Cubic NaTlGeF6 from first principles

The formula and the starting structure were drawn at random, so another structure may well be more stable.

Method
We optimised the atoms and lattice with plane-wave PBEsol in GPAW, keeping the symmetry. For comparison we relaxed it with the machine-learned potential PET-MAD-S 1.6.

Computing times, on virtual CPUs of a shared server
Method | k-points | One run
PBEsol (GPAW) | 5×5×5 | 98 s on 2 CPUs
PET-MAD-S 1.6 | n/a | under 1 s on 1 CPU
One run is the wall time to compute the 9-atom cell from scratch, at fixed geometry with those k-points, plus any analysis of its bands, orbitals and charges, which differs between methods.

Spin-orbit coupling is left out of the properties listed below, though the crystal holds Tl.

Structure
The crystal is cubic (F-43m). Its primitive cell in fractional coordinates:
a, b, c = 5.861, 5.861, 5.861 Å; α, β, γ = 60°, 60°, 60°
F 0.4701 0.0299 0.0299
F 0.4701 0.0299 0.4701
F 0.0299 0.0299 0.4701
F 0.4701 0.4701 0.0299
F 0.0299 0.4701 0.0299
F 0.0299 0.4701 0.4701
Na 0.75 0.75 0.75
Ge 0.25 0.25 0.25
Tl 0.5 0.5 0.5

Properties
Property | PBEsol | PET-MAD-S 1.6
Band gap (eV) | 5.08 | n/a
Formation energy (eV/atom) | −2.455 | −2.696
Volume per atom (Å³) | 15.82 | 15.71
Bulk modulus (GPa) | 36 | 35
Shear modulus (GPa) | 14 | 16
Highest TO phonon at Γ (cm⁻¹) | 609 | 602

In PBEsol the gap is nearly direct; the valence edge is mainly Tl s and F p; the conduction edge is mainly Ge s and F p.

Stability
At 0 K, PBEsol finds no imaginary vibration at the zone centre.